Relaxed structures from a DFT study of the threading mixed (a+c) dislocation in AlN (P63mc)

They can include metastable forms and reference structures, such as a clean host or a free molecule. Learned potentials proposed many of the starting structures, and made any amorphous part.

A clean dipole's atoms and cell (168 Al and 168 N atoms), relaxed in r2SCAN:
336
Lattice="18.8908 -18.8517 2.6028 18.305 18.8517 -3.3555 0 0 4.9783" pbc="T T T"
N 24.174 11.675 -2.22
Al 27.246 9.869 -2.055
N 11.799 11.645 -1.969
N 21.118 11.677 -1.961
N 22.755 14.336 -1.916
N 14.937 11.62 -1.84
N 18.045 11.654 -1.837
N 19.711 14.354 -1.778
Al 24.185 9.903 -1.672
N 16.631 14.338 -1.734
N 18.41 17.051 -1.592
Al 22.667 7.27 -1.489
Al 11.754 9.811 -1.426
Al 21.102 9.9 -1.392
Al 22.683 12.546 -1.43
Al 13.338 7.061 -1.29
Al 14.883 9.809 -1.272
Al 18.006 9.864 -1.258
Al 13.382 12.526 -1.279
Al 19.603 12.557 -1.264
Al 16.496 7.154 -1.169
Al 19.599 7.225 -1.231
Al 16.502 12.531 -1.216
Al 21.273 15.235 -1.179
Al 21.284 4.605 -1.11
Al 15.101 15.234 -1.11
Al 18.199 15.244 -1.111
Al 15.096 4.444 -0.995
Al 18.231 4.52 -0.959
N 30.135 4.591 -0.796
Al 32.926 0.896 -0.662
Al 36.002 0.896 -0.701
Al 20.192 1.877 -0.658
Al 23.241 2.061 -0.731
Al 29.848 0.956 -0.596
Al 26.813 1.219 -0.573
Al 17.122 1.804 -0.601
Al 14.059 1.725 -0.543
Al 24.958 -0.422 -0.383
Al 31.652 3.613 -0.38
N 27.087 4.633 -0.38
N 28.696 7.239 -0.445
Al 22.08 -0.758 -0.262
Al 19.034 -0.864 -0.245
N 5.357 4.502 -0.215
N 27.197 9.897 -0.172
Al 28.653 3.693 -0.121
Al 30.261 6.327 -0.061
Al 4.94 0.839 -0.006
Al 1.883 0.898 0.035
N 9.614 1.504 0.019
N 6.595 1.766 -0.044
N 7.083 7.149 0.043
N 25.662 7.292 -0.021
N 8.631 4.351 0.11
N 25.944 -4.252 0.2
Al 3.729 3.596 0.238
N 24.172 4.683 0.247
N 24.138 9.927 0.215
Al 24.184 -3.415 0.321
Al 27.222 6.378 0.339
N 10.231 7.069 0.349
Al 6.915 3.609 0.378
N 22.62 7.285 0.394
N 11.779 9.821 0.485
N 21.068 9.915 0.499
N 22.642 12.581 0.46
Al 11.838 -3.607 0.628
Al 25.722 3.883 0.604
N 11.818 4.198 0.599
N 13.349 7.035 0.624
Al 25.711 9.034 0.614
N 14.884 9.807 0.634
N 17.99 9.865 0.64
N 13.385 12.541 0.627
N 19.573 12.578 0.633
N 29.229 -4.412 0.674
Al 8.615 6.165 0.744
N 16.496 7.131 0.734
N 19.584 7.214 0.661
N 16.485 12.545 0.686
N 21.236 15.273 0.716
Al 25.934 -6.109 0.768
N 32.402 -4.505 0.827
N 21.27 4.577 0.773
Al 24.195 6.43 0.816
N 15.077 15.257 0.795
N 18.166 15.27 0.79
Al 27.516 -8.964 0.914
Al 10.124 3.283 0.905
N 15.109 4.38 0.917
N 18.245 4.486 0.938
Al 10.184 8.905 0.929
Al 24.205 11.672 0.874
N 31.128 -1.766 1.006
N 34.221 -1.805 1.023
N 28.019 -1.607 1.018
Al 22.642 9.045 0.971
Al 10.459 -6.345 1.111
Al 29.123 -6.258 1.134
N 7.475 -4.533 1.146
N 23.294 1.983 1.147
Al 11.763 6.076 1.094
Al 11.786 11.636 1.096
Al 21.129 11.678 1.127
Al 27.702 -3.437 1.238
N 32.942 0.917 1.238
N 36.022 0.909 1.2
N 20.223 1.839 1.244
Al 21.16 6.371 1.211
Al 13.313 8.875 1.159
Al 19.562 9.002 1.195
Al 14.923 11.614 1.232
Al 18.04 11.651 1.243
Al 22.766 14.325 1.176
Al 9.532 0.247 1.348
N 29.862 0.994 1.305
N 26.841 1.332 1.306
N 17.144 1.767 1.301
Al 22.835 3.759 1.349
Al 14.955 6.213 1.341
Al 16.455 8.94 1.257
Al 16.614 14.328 1.343
Al 19.703 14.345 1.306
Al 30.866 -3.586 1.423
N 14.047 1.63 1.367
Al 18.088 6.296 1.371
N 9.353 -1.807 1.498
N 24.93 -0.455 1.477
N 31.652 3.635 1.513
Al 18.392 17.04 1.486
Al 7.449 -6.327 1.607
Al 9.044 -3.696 1.641
N 6.199 -1.894 1.643
N 22.092 -0.804 1.626
Al 13.596 3.441 1.569
Al 16.752 3.574 1.645
Al 19.838 3.645 1.587
N 3.165 -1.814 1.715
N 13.039 -1.256 1.74
N 16.018 -0.975 1.704
N 19.064 -0.898 1.651
Al 32.713 -0.898 1.678
Al 35.79 -0.902 1.667
Al 29.645 -0.834 1.694
N 28.629 3.767 1.746
N 30.237 6.345 1.823
Al 26.688 -0.509 1.861
N 4.917 0.826 1.911
N 1.901 0.912 1.933
Al 21.849 1.034 1.936
Al 6.601 1.651 1.896
Al 31.45 1.827 1.946
Al 34.513 1.807 1.868
Al 6.013 -3.694 2.028
N 17.901 -3.629 2.007
N 21.02 -3.562 2.021
Al 15.689 0.841 2.048
Al 18.749 0.922 1.99
Al 25.01 1.537 2.003
N 14.84 -3.73 2.115
Al 28.412 1.975 2.056
N 3.758 3.607 2.144
N 19.634 -6.282 2.239
N 24.199 -3.415 2.208
Al 12.774 0.499 2.204
N 27.17 6.347 2.218
N 17.953 -14.32 2.278
N 21.081 -14.322 2.282
N 16.524 -6.336 2.294
Al 23.724 -1.569 2.342
N 10.965 0.248 2.311
N 8.013 0.628 2.323
N 6.946 3.493 2.317
Al 30.194 4.558 2.298
N 14.87 -14.318 2.363
N 16.533 -11.646 2.41
N 19.649 -11.636 2.36
N 22.797 -11.629 2.436
N 18.126 -8.976 2.366
N 21.261 -8.933 2.385
N 22.792 -6.202 2.355
Al 17.598 -1.808 2.38
Al 20.656 -1.73 2.356
Al 7.75 -1.228 2.389
Al 4.73 -0.963 2.358
Al 1.671 -0.9 2.394
N 25.606 3.663 2.379
N 15.02 -8.983 2.5
N 13.43 -6.33 2.534
N 11.764 -3.651 2.483
Al 14.582 -1.938 2.472
N 25.663 9.013 2.495
N 13.457 -11.636 2.59
N 24.422 -8.901 2.555
Al 11.357 -1.729 2.564
Al 3.481 1.792 2.585
Al 28.752 7.212 2.648
N 25.988 -6.109 2.69
Al 16.408 -4.53 2.737
Al 19.495 -4.459 2.677
Al 27.167 4.555 2.726
N 8.647 6.124 2.659
N 24.145 6.377 2.695
Al 19.495 -15.239 2.81
N 11.947 -8.99 2.785
N 27.551 -8.948 2.831
Al 22.665 -4.35 2.777
N 10.34 3.28 2.849
N 10.198 8.9 2.846
Al 16.404 -15.25 2.851
Al 18.087 -12.542 2.938
Al 21.201 -12.534 2.943
Al 18.098 -7.173 2.891
Al 21.223 -7.111 2.908
Al 5.383 4.432 2.855
N 22.612 9.025 2.858
Al 16.586 -9.861 3.018
Al 19.695 -9.838 2.956
Al 22.822 -9.815 3.037
Al 15.006 -7.19 3.039
N 10.405 -6.334 2.991
N 29.155 -6.242 3.045
Al 13.331 -4.513 2.965
N 11.805 6.103 3.011
Al 15.005 -12.554 3.05
Al 24.331 -12.564 3.072
Al 24.375 -7.058 3.103
N 27.698 -3.442 3.136
N 21.12 6.336 3.099
Al 7.062 7.118 3.103
Al 25.719 7.262 3.076
N 13.33 8.879 3.07
N 19.548 8.99 3.088
Al 13.519 -9.874 3.226
N 22.743 3.675 3.216
Al 8.655 4.25 3.174
N 14.965 6.21 3.243
N 16.46 8.937 3.157
Al 25.951 -9.871 3.252
Al 25.981 -4.281 3.283
N 30.853 -3.565 3.33
N 18.068 6.275 3.268
Al 11.979 -7.226 3.375
Al 27.519 -7.116 3.434
Al 24.291 4.641 3.362
Al 10.196 7.052 3.41
N 7.387 -6.287 3.493
N 8.915 -3.611 3.482
N 13.581 3.473 3.457
N 16.713 3.547 3.546
N 19.778 3.602 3.48
Al 10.46 -9.862 3.568
Al 10.484 -4.591 3.605
N 32.684 -0.867 3.577
N 35.758 -0.873 3.568
N 29.623 -0.8 3.59
Al 29.209 -4.45 3.735
N 26.669 -0.544 3.738
Al 10.857 1.469 3.652
Al 11.863 4.288 3.668
Al 8.95 -7.213 3.839
N 21.79 0.978 3.837
N 34.476 1.836 3.767
N 31.411 1.864 3.841
Al 32.383 -4.522 3.897
N 5.967 -3.616 3.91
N 15.633 0.807 3.94
N 18.695 0.875 3.889
N 24.953 1.424 3.913
N 28.393 2.029 3.934
Al 31.112 -1.793 4.081
Al 34.2 -1.82 4.099
Al 28.02 -1.67 4.089
N 12.633 0.714 4.093
Al 7.516 -4.567 4.247
N 23.668 -1.631 4.228
Al 8.012 0.839 4.184
N 14.469 -1.933 4.345
N 17.537 -1.855 4.275
N 20.609 -1.781 4.252
N 7.857 -1.093 4.26
N 1.644 -0.869 4.295
N 4.739 -0.916 4.251
N 11.291 -1.966 4.487
N 3.453 1.83 4.48
N 16.355 -4.554 4.628
N 19.471 -4.491 4.579
Al 9.417 -2.077 4.58
N 19.516 -15.226 4.714
N 22.663 -4.393 4.692
Al 6.238 -1.908 4.747
N 16.417 -15.236 4.751
N 18.093 -12.533 4.838
N 21.22 -12.525 4.847
N 18.079 -7.185 4.789
N 21.228 -7.127 4.816
Al 3.161 -1.826 4.799
Al 15.962 -0.934 4.783
N 14.997 -12.545 4.944
N 16.572 -9.863 4.915
N 19.698 -9.838 4.859
N 22.843 -9.822 4.946
N 14.964 -7.211 4.932
N 13.26 -4.58 4.856
Al 12.857 -1.022 4.859
N 24.364 -12.578 4.977
N 24.405 -7.072 5.02
N 13.487 -9.875 5.114
Al 17.877 -3.589 5.085
Al 20.994 -3.519 5.093
Al 19.286 -17.038 5.191
N 25.975 -9.884 5.166
Al 14.812 -3.635 5.204
N 11.909 -7.249 5.257
Al 19.621 -6.251 5.317
Al 14.911 -14.342 5.448
Al 17.983 -14.337 5.357
Al 21.101 -14.34 5.354
Al 19.661 -11.638 5.436
Al 18.132 -8.958 5.446
N 27.533 -7.107 5.352
Al 16.521 -6.294 5.38
Al 22.765 -6.181 5.425
Al 16.558 -11.65 5.492
Al 22.799 -11.646 5.504
N 10.412 -9.875 5.451
Al 21.254 -8.924 5.458
N 10.312 -4.625 5.466
Al 15.044 -8.971 5.586
Al 24.398 -8.91 5.618
Al 13.455 -6.306 5.626
Al 13.5 -11.647 5.68
N 8.886 -7.233 5.715
Al 11.989 -8.996 5.878
N 19.252 -17.01 7.091
